Relaxed structures from a DFT study of Si on Ir's site at the 1/2⟨110⟩ 60° dislocation in Ir (Fm-3m)

They can include metastable forms and reference structures, such as a clean host or a free molecule. Learned potentials proposed many of the starting structures, and made any amorphous part.

The defect in the dipole's cell (Ir629Si), relaxed in PBEsol with the first 417 atoms held:
630
Lattice="41.2196 0 -0.6772 1.2199 26.5685 0.7014 0 0 8.1259" pbc="T T T"
Ir 34.02 0.874 -0.262
Ir 29.19 1.041 -0.292
Ir 24.336 1.26 -0.314
Ir 38.848 0.854 -0.192
Ir 35.643 3.057 -0.193
Ir 30.854 3.17 -0.224
Ir 26.027 3.374 -0.24
Ir 32.51 5.323 -0.163
Ir 27.737 5.492 -0.171
Ir 22.82 5.698 -0.175
Ir 40.429 3.069 -0.131
Ir 37.247 5.254 -0.142
Ir 24.94 7.872 -0.109
Ir 20.484 8.04 -0.073
Ir 26.536 10.019 -0.053
Ir 16.011 7.983 0.024
Ir 21.998 10.23 -0.01
Ir 23.564 12.403 0.025
Ir 17.475 10.246 0.074
Ir 19.005 12.484 0.07
Ir 15.953 14.682 0.139
Ir 20.551 14.695 0.09
Ir 22.118 16.889 0.12
Ir 12.946 10.178 0.213
Ir 14.444 12.432 0.158
Ir 11.351 14.57 0.23
Ir 23.715 19.074 0.159
Ir 25.382 21.24 0.206
Ir 11.497 7.925 0.259
Ir 9.859 12.287 0.304
Ir 27.056 23.379 0.269
Ir 28.732 25.497 0.338
Ir 23.893 25.694 0.313
Ir 8.376 9.992 0.387
Ir 5.27 12.09 0.448
Ir 6.76 14.384 0.36
Ir 2.274 7.549 0.544
Ir 6.922 7.704 0.468
Ir 3.773 9.811 0.503
Ir 2.463 0.949 0.604
Ir 3.997 3.19 0.607
Ir 0.762 5.301 0.563
Ir 5.506 5.436 0.586
Ir 7.292 1.122 0.678
Ir 8.803 3.365 0.669
Ir 10.305 5.602 0.677
Ir 12.145 1.304 0.775
Ir 17.028 1.386 0.948
Ir 13.699 3.519 0.879
Ir 21.9 1.357 1.022
Ir 18.641 3.585 1.041
Ir 36.431 0.846 1.119
Ir 31.609 0.943 1.074
Ir 26.766 1.15 1.052
Ir 33.252 3.097 1.143
Ir 28.447 3.265 1.122
Ir 23.597 3.489 1.104
Ir 15.245 5.711 1.092
Ir 38.034 3.048 1.187
Ir 34.88 5.274 1.2
Ir 39.614 5.263 1.228
Ir 30.131 5.398 1.186
Ir 25.317 5.599 1.183
Ir 20.22 5.746 1.175
Ir 27.206 7.746 1.238
Ir 18.258 8.008 1.315
Ir 22.705 7.995 1.259
Ir 24.265 10.141 1.319
Ir 2.131 25.277 1.271
Ir 19.733 10.259 1.379
Ir 21.284 12.469 1.398
Ir 22.851 14.649 1.43
Ir 5.482 23.209 1.39
Ir 6.988 25.452 1.382
Ir 13.752 7.978 1.495
Ir 15.216 10.219 1.49
Ir 16.726 12.467 1.462
Ir 13.652 14.636 1.533
Ir 18.251 14.704 1.465
Ir 24.428 16.827 1.468
Ir 15.171 16.891 1.512
Ir 19.802 16.921 1.481
Ir 12.038 19.034 1.535
Ir 16.707 19.131 1.51
Ir 21.382 19.122 1.511
Ir 8.789 21.141 1.481
Ir 13.537 21.285 1.504
Ir 18.272 21.353 1.531
Ir 10.291 23.387 1.456
Ir 15.081 23.522 1.514
Ir 11.82 25.629 1.454
Ir 12.154 12.372 1.579
Ir 9.054 14.484 1.645
Ir 10.546 16.768 1.584
Ir 7.398 18.868 1.626
Ir 23.007 21.306 1.554
Ir 24.653 23.467 1.613
Ir 19.867 23.557 1.579
Ir 16.652 25.742 1.564
Ir 21.483 25.749 1.647
Ir 9.222 7.81 1.74
Ir 10.664 10.097 1.656
Ir 7.565 12.187 1.735
Ir 5.95 16.577 1.71
Ir 26.309 25.604 1.682
Ir 6.079 9.893 1.807
Ir 0.049 0.886 1.904
Ir 1.602 3.119 1.934
Ir 3.131 5.362 1.928
Ir 4.603 7.618 1.871
Ir 4.875 1.031 1.997
Ir 6.399 3.274 1.99
Ir 7.892 5.521 1.958
Ir 9.719 1.218 2.072
Ir 11.224 3.461 2.081
Ir 14.583 1.353 2.225
Ir 19.468 1.397 2.347
Ir 16.165 3.555 2.34
Ir 12.782 5.647 2.277
Ir 34.02 0.874 2.447
Ir 29.19 1.041 2.416
Ir 24.336 1.26 2.395
Ir 21.138 3.581 2.435
Ir 38.848 0.854 2.517
Ir 35.643 3.057 2.515
Ir 30.854 3.17 2.485
Ir 26.027 3.374 2.469
Ir 32.51 5.323 2.546
Ir 27.737 5.492 2.538
Ir 17.706 5.741 2.507
Ir 22.82 5.698 2.534
Ir 40.429 3.069 2.577
Ir 37.247 5.254 2.567
Ir 24.94 7.872 2.6
Ir 20.484 8.04 2.636
Ir 16.011 7.983 2.732
Ir 26.536 10.019 2.656
Ir 21.998 10.23 2.698
Ir 23.564 12.403 2.733
Ir 4.559 25.355 2.693
Ir 17.475 10.246 2.783
Ir 19.005 12.484 2.778
Ir 15.953 14.682 2.848
Ir 20.551 14.695 2.799
Ir 17.486 16.921 2.847
Ir 22.118 16.889 2.828
Ir 6.395 21.055 2.807
Ir 11.166 21.22 2.848
Ir 7.888 23.301 2.78
Ir 12.688 23.464 2.837
Ir 9.407 25.544 2.772
Ir 12.946 10.178 2.922
Ir 14.444 12.432 2.867
Ir 11.351 14.57 2.938
Ir 12.857 16.839 2.896
Ir 9.711 18.96 2.923
Ir 14.371 19.093 2.871
Ir 19.045 19.142 2.863
Ir 23.715 19.074 2.867
Ir 25.382 21.24 2.915
Ir 15.905 21.333 2.87
Ir 20.639 21.343 2.898
Ir 17.475 23.554 2.904
Ir 14.233 25.7 2.857
Ir 11.497 7.925 2.968
Ir 9.859 12.287 3.013
Ir 8.244 16.68 2.993
Ir 27.056 23.379 2.977
Ir 22.258 23.529 2.953
Ir 28.732 25.497 3.046
Ir 23.893 25.694 3.022
Ir 19.07 25.762 2.969
Ir 8.376 9.992 3.096
Ir 6.76 14.384 3.069
Ir 6.922 7.704 3.177
Ir 3.773 9.811 3.212
Ir 5.27 12.09 3.156
Ir 2.463 0.949 3.312
Ir 3.997 3.19 3.316
Ir 0.762 5.301 3.272
Ir 5.506 5.436 3.295
Ir 2.274 7.549 3.253
Ir 7.292 1.122 3.386
Ir 8.803 3.365 3.377
Ir 10.305 5.602 3.386
Ir 12.145 1.304 3.484
Ir 13.699 3.519 3.587
Ir 17.028 1.386 3.657
Ir 21.9 1.357 3.731
Ir 18.641 3.585 3.749
Ir 36.431 0.846 3.828
Ir 31.609 0.943 3.783
Ir 26.766 1.15 3.761
Ir 28.447 3.265 3.831
Ir 23.597 3.489 3.813
Ir 15.245 5.711 3.801
Ir 38.034 3.048 3.895
Ir 33.252 3.097 3.852
Ir 34.88 5.274 3.908
Ir 39.614 5.263 3.937
Ir 30.131 5.398 3.894
Ir 25.317 5.599 3.892
Ir 20.22 5.746 3.883
Ir 27.206 7.746 3.947
Ir 18.258 8.008 4.023
Ir 22.705 7.995 3.968
Ir 24.265 10.141 4.028
Ir 2.131 25.277 3.98
Ir 19.733 10.259 4.088
Ir 21.284 12.469 4.106
Ir 22.851 14.649 4.139
Ir 5.482 23.209 4.098
Ir 6.988 25.452 4.091
Ir 13.752 7.978 4.203
Ir 15.216 10.219 4.199
Ir 16.726 12.467 4.17
Ir 13.652 14.636 4.241
Ir 18.251 14.704 4.174
Ir 24.428 16.827 4.177
Ir 15.171 16.891 4.221
Ir 19.802 16.921 4.19
Ir 12.038 19.034 4.244
Ir 16.707 19.132 4.218
Ir 21.382 19.122 4.219
Ir 8.789 21.141 4.19
Ir 13.537 21.285 4.213
Ir 18.272 21.353 4.239
Ir 10.291 23.387 4.164
Ir 15.081 23.522 4.222
Ir 11.82 25.629 4.163
Ir 12.154 12.372 4.288
Ir 10.546 16.768 4.292
Ir 7.398 18.868 4.335
Ir 23.007 21.306 4.263
Ir 24.653 23.467 4.322
Ir 19.867 23.557 4.287
Ir 16.652 25.742 4.273
Ir 9.222 7.81 4.449
Ir 10.664 10.097 4.365
Ir 7.565 12.187 4.444
Ir 9.054 14.484 4.353
Ir 5.95 16.577 4.419
Ir 26.309 25.604 4.39
Ir 21.483 25.749 4.355
Ir 6.079 9.893 4.516
Ir 0.049 0.886 4.613
Ir 1.602 3.119 4.642
Ir 3.131 5.362 4.637
Ir 4.603 7.618 4.579
Ir 4.875 1.031 4.705
Ir 6.399 3.274 4.699
Ir 7.892 5.521 4.667
Ir 9.719 1.218 4.78
Ir 11.224 3.461 4.79
Ir 14.583 1.353 4.933
Ir 16.165 3.555 5.048
Ir 12.782 5.647 4.985
Ir 29.19 1.041 5.125
Ir 24.336 1.26 5.103
Ir 19.468 1.397 5.056
Ir 21.138 3.581 5.144
Ir 34.02 0.874 5.156
Ir 38.848 0.854 5.226
Ir 35.643 3.057 5.224
Ir 30.854 3.17 5.194
Ir 26.027 3.374 5.178
Ir 27.737 5.492 5.246
Ir 17.706 5.741 5.216
Ir 22.82 5.698 5.243
Ir 40.429 3.069 5.286
Ir 32.51 5.323 5.254
Ir 37.247 5.254 5.275
Ir 24.94 7.872 5.308
Ir 20.484 8.04 5.344
Ir 16.011 7.983 5.441
Ir 26.536 10.019 5.365
Ir 21.998 10.23 5.407
Ir 23.564 12.403 5.442
Ir 4.559 25.355 5.402
Ir 17.475 10.246 5.492
Ir 19.005 12.484 5.487
Ir 20.551 14.695 5.508
Ir 22.118 16.889 5.537
Ir 6.395 21.055 5.516
Ir 7.888 23.301 5.489
Ir 12.688 23.464 5.546
Ir 9.407 25.544 5.481
Ir 12.946 10.178 5.63
Ir 14.444 12.432 5.576
Ir 11.351 14.57 5.647
Ir 15.953 14.682 5.556
Ir 12.857 16.839 5.605
Ir 17.486 16.921 5.556
Ir 9.711 18.96 5.631
Ir 14.371 19.093 5.58
Ir 19.045 19.142 5.572
Ir 23.715 19.074 5.576
Ir 11.166 21.22 5.557
Ir 25.382 21.24 5.623
Ir 15.905 21.333 5.579
Ir 20.639 21.343 5.607
Ir 17.475 23.554 5.613
Ir 14.233 25.7 5.565
Ir 11.497 7.925 5.676
Ir 9.859 12.287 5.722
Ir 8.244 16.68 5.702
Ir 27.056 23.379 5.686
Ir 22.258 23.529 5.662
Ir 23.893 25.694 5.73
Ir 19.07 25.762 5.678
Ir 8.376 9.992 5.804
Ir 6.76 14.384 5.778
Ir 28.732 25.497 5.755
Ir 6.922 7.704 5.885
Ir 3.773 9.811 5.921
Ir 5.27 12.09 5.865
Ir 2.463 0.949 6.021
Ir 3.997 3.19 6.024
Ir 0.762 5.301 5.981
Ir 5.506 5.436 6.003
Ir 2.274 7.549 5.961
Ir 7.292 1.122 6.095
Ir 8.803 3.365 6.086
Ir 10.305 5.602 6.094
Ir 12.145 1.304 6.192
Ir 13.699 3.519 6.296
Ir 17.028 1.386 6.366
Ir 21.9 1.357 6.439
Ir 36.431 0.846 6.537
Ir 31.609 0.943 6.492
Ir 26.766 1.15 6.47
Ir 28.447 3.265 6.539
Ir 23.597 3.489 6.521
Ir 18.641 3.585 6.458
Ir 15.245 5.711 6.509
Ir 38.034 3.048 6.604
Ir 33.252 3.097 6.561
Ir 34.88 5.274 6.617
Ir 39.614 5.263 6.645
Ir 30.131 5.398 6.603
Ir 25.317 5.599 6.6
Ir 20.22 5.746 6.592
Ir 27.206 7.746 6.655
Ir 18.258 8.008 6.732
Ir 22.705 7.995 6.677
Ir 24.265 10.141 6.737
Ir 2.131 25.277 6.689
Ir 19.733 10.259 6.796
Ir 21.284 12.469 6.815
Ir 22.851 14.649 6.848
Ir 5.482 23.209 6.807
Ir 6.988 25.452 6.799
Ir 13.752 7.978 6.912
Ir 15.216 10.219 6.908
Ir 16.726 12.467 6.879
Ir 18.251 14.704 6.882
Ir 24.428 16.827 6.886
Ir 15.171 16.891 6.929
Ir 19.802 16.921 6.899
Ir 16.707 19.132 6.927
Ir 21.382 19.122 6.928
Ir 8.789 21.141 6.899
Ir 13.537 21.285 6.922
Ir 18.272 21.353 6.948
Ir 10.291 23.387 6.873
Ir 15.081 23.522 6.931
Ir 11.82 25.629 6.871
Ir 12.154 12.372 6.997
Ir 13.652 14.636 6.95
Ir 10.546 16.768 7.001
Ir 7.398 18.868 7.043
Ir 12.038 19.034 6.952
Ir 23.007 21.306 6.971
Ir 24.653 23.467 7.03
Ir 19.867 23.557 6.996
Ir 16.652 25.742 6.982
Ir 10.664 10.097 7.074
Ir 9.054 14.484 7.062
Ir 5.95 16.577 7.128
Ir 26.309 25.604 7.099
Ir 21.483 25.749 7.064
Ir 9.222 7.81 7.158
Ir 6.079 9.893 7.224
Ir 7.565 12.187 7.153
Ir 0.049 0.886 7.322
Ir 3.131 5.362 7.346
Ir 4.603 7.618 7.288
Ir 4.875 1.031 7.414
Ir 1.602 3.119 7.351
Ir 6.399 3.274 7.407
Ir 7.892 5.521 7.376
Ir 9.719 1.218 7.489
Ir 11.224 3.461 7.498
Ir 14.583 1.353 7.642
Ir 12.782 5.647 7.694
Ir 19.468 1.397 7.765
Ir 16.165 3.555 7.757
Ir 21.138 3.581 7.852
Ir 17.706 5.741 7.925
Ir 4.559 25.355 8.11
Ir 6.395 21.055 8.225
Ir 7.888 23.301 8.198
Ir 9.407 25.544 8.19
Ir 12.857 16.839 8.313
Ir 17.486 16.921 8.265
Ir 9.711 18.96 8.34
Ir 14.371 19.093 8.289
Ir 19.045 19.142 8.28
Ir 11.166 21.22 8.266
Ir 15.905 21.333 8.287
Ir 20.639 21.343 8.316
Ir 12.688 23.464 8.254
Ir 17.475 23.554 8.321
Ir 14.233 25.7 8.274
Ir 8.244 16.68 8.411
Ir 22.258 23.529 8.371
Ir 19.07 25.762 8.387
Ir 34.147 7.499 -0.119
Ir 38.822 7.468 -0.116
Ir 29.503 7.643 -0.119
Ir 35.733 9.696 -0.086
Ir 40.366 9.703 -0.112
Ir 31.118 9.817 -0.073
Ir 37.289 11.902 -0.066
Ir 38.817 14.134 -0.056
Ir 40.329 16.381 -0.075
Ir 41.8 18.627 -0.056
Ir 32.693 11.98 -0.034
Ir 28.118 12.183 -0.007
Ir 34.277 14.164 0
Ir 29.713 14.351 0.036
Si 35.824 16.358 0.025
Ir 25.147 14.571 0.064
Ir 31.295 16.506 0.083
Ir 26.73 16.74 0.108
Ir 32.869 18.647 0.143
Ir 37.31 18.575 0.093
Ir 28.344 18.902 0.158
Ir 35.231 20.869 0.218
Ir 30.179 21.047 0.212
Ir 40.236 20.884 0.268
Ir 36.833 23.016 0.34
Ir 31.899 23.157 0.287
Ir 3.661 16.477 0.446
Ir 38.464 25.214 0.426
Ir 33.595 25.281 0.365
Ir 2.168 14.212 0.516
Ir 41.781 23.074 0.463
Ir 0.669 11.953 0.552
Ir 36.484 7.469 1.237
Ir 41.158 7.497 1.234
Ir 31.818 7.558 1.234
Ir 33.421 9.734 1.276
Ir 38.051 9.68 1.256
Ir 28.819 9.905 1.288
Ir 34.993 11.926 1.305
Ir 39.587 11.916 1.263
Ir 30.402 12.074 1.335
Ir 36.536 14.147 1.313
Ir 41.097 14.164 1.254
Ir 38.037 16.353 1.311
Ir 3.972 20.985 1.345
Ir 25.842 12.3 1.363
Ir 31.989 14.24 1.373
Ir 27.432 14.466 1.405
Ir 33.589 16.401 1.396
Ir 39.547 18.621 1.398
Ir 29.016 16.632 1.451
Ir 35.082 18.589 1.486
Ir 30.622 18.783 1.509
Ir 26.039 19 1.514
Ir 32.643 20.934 1.568
Ir 37.772 20.856 1.586
Ir 27.77 21.151 1.566
Ir 29.472 23.273 1.632
Ir 39.317 23.04 1.738
Ir 34.341 23.051 1.66
Ir 36.028 25.219 1.744
Ir 31.16 25.385 1.704
Ir 4.464 14.288 1.794
Ir 40.908 25.242 1.844
Ir 1.461 9.748 1.895
Ir 2.971 12.012 1.86
Ir 1.381 16.411 1.884
Ir 2.836 18.654 1.851
Ir 1.475 20.936 2.419
Ir 34.148 7.499 2.59
Ir 38.821 7.47 2.595
Ir 29.502 7.641 2.589
Ir 35.732 9.69 2.622
Ir 40.366 9.702 2.597
Ir 31.114 9.81 2.636
Ir 37.292 11.898 2.64
Ir 40.329 16.379 2.626
Ir 32.695 11.984 2.674
Ir 28.119 12.182 2.702
Ir 38.815 14.137 2.654
Ir 34.268 14.161 2.71
Ir 29.711 14.349 2.743
Ir 35.818 16.355 2.726
Ir 41.803 18.63 2.651
Ir 3.045 23.114 2.666
Ir 25.147 14.571 2.773
Ir 31.291 16.509 2.788
Ir 26.732 16.74 2.818
Ir 37.305 18.573 2.794
Ir 32.86 18.645 2.857
Ir 28.343 18.903 2.868
Ir 35.235 20.885 2.936
Ir 30.179 21.047 2.92
Ir 40.235 20.879 2.979
Ir 31.899 23.157 2.996
Ir 5.105 18.754 3.079
Ir 36.838 23.022 3.05
Ir 38.464 25.215 3.134
Ir 33.595 25.28 3.074
Ir 2.169 14.212 3.224
Ir 3.658 16.477 3.156
Ir 41.776 23.073 3.172
Ir 0.669 11.953 3.26
Ir 36.484 7.468 3.946
Ir 41.159 7.497 3.943
Ir 31.818 7.558 3.943
Ir 33.421 9.737 3.984
Ir 38.047 9.694 3.965
Ir 28.818 9.906 3.998
Ir 34.994 11.926 4.015
Ir 39.592 11.916 3.971
Ir 30.402 12.075 4.043
Ir 36.546 14.126 4.039
Ir 41.099 14.158 3.961
Ir 38.076 16.352 4.047
Ir 25.842 12.3 4.071
Ir 31.988 14.244 4.084
Ir 27.433 14.467 4.114
Ir 33.56 16.409 4.122
Ir 39.544 18.61 4.104
Ir 3.972 20.983 4.055
Ir 29.033 16.63 4.161
Ir 35.084 18.578 4.184
Ir 30.622 18.788 4.22
Ir 26.038 19.001 4.223
Ir 32.646 20.937 4.277
Ir 37.764 20.856 4.293
Ir 27.771 21.152 4.274
Ir 29.472 23.273 4.34
Ir 34.351 23.047 4.368
Ir 39.314 23.04 4.447
Ir 31.159 25.386 4.412
Ir 4.464 14.287 4.502
Ir 36.027 25.218 4.454
Ir 1.461 9.748 4.603
Ir 2.971 12.011 4.568
Ir 1.365 16.411 4.596
Ir 2.837 18.651 4.559
Ir 40.906 25.241 4.553
Ir 1.476 20.937 5.127
Ir 34.148 7.499 5.298
Ir 38.82 7.471 5.299
Ir 29.502 7.641 5.297
Ir 35.733 9.69 5.331
Ir 40.366 9.703 5.305
Ir 31.114 9.809 5.343
Ir 37.294 11.892 5.346
Ir 40.336 16.378 5.343
Ir 32.694 11.985 5.386
Ir 28.118 12.183 5.411
Ir 38.82 14.134 5.358
Ir 34.268 14.16 5.419
Ir 41.801 18.632 5.364
Ir 3.046 23.114 5.375
Ir 29.711 14.349 5.455
Ir 25.147 14.571 5.481
Ir 35.822 16.352 5.452
Ir 31.296 16.51 5.507
Ir 26.732 16.74 5.523
Ir 37.301 18.58 5.517
Ir 32.874 18.643 5.561
Ir 28.342 18.903 5.577
Ir 35.21 20.871 5.647
Ir 30.179 21.047 5.63
Ir 40.235 20.883 5.686
Ir 31.9 23.157 5.703
Ir 5.103 18.754 5.787
Ir 36.829 23.016 5.756
Ir 38.458 25.212 5.844
Ir 33.594 25.281 5.783
Ir 2.169 14.211 5.932
Ir 3.658 16.476 5.86
Ir 41.779 23.073 5.881
Ir 0.669 11.953 5.97
Ir 36.483 7.468 6.655
Ir 41.158 7.497 6.651
Ir 31.818 7.557 6.651
Ir 33.421 9.734 6.691
Ir 38.05 9.681 6.677
Ir 28.819 9.905 6.707
Ir 34.994 11.924 6.724
Ir 39.588 11.915 6.681
Ir 36.545 14.117 6.743
Ir 41.098 14.163 6.671
Ir 30.4 12.074 6.75
Ir 25.841 12.3 6.78
Ir 31.989 14.239 6.794
Ir 27.432 14.466 6.823
Ir 38.046 16.353 6.774
Ir 39.544 18.62 6.814
Ir 3.973 20.984 6.763
Ir 33.591 16.395 6.857
Ir 29.016 16.632 6.871
Ir 35.1 18.541 6.927
Ir 30.625 18.782 6.925
Ir 26.038 19 6.932
Ir 32.646 20.936 6.985
Ir 37.764 20.86 6.999
Ir 27.771 21.151 6.982
Ir 29.472 23.273 7.049
Ir 34.34 23.051 7.079
Ir 31.16 25.385 7.121
Ir 4.463 14.288 7.211
Ir 39.318 23.041 7.156
Ir 36.026 25.218 7.163
Ir 1.461 9.747 7.311
Ir 2.971 12.012 7.277
Ir 1.381 16.411 7.305
Ir 2.837 18.653 7.268
Ir 40.908 25.241 7.261
Ir 1.476 20.935 7.836
Ir 3.046 23.114 8.083
Ir 5.104 18.754 8.496
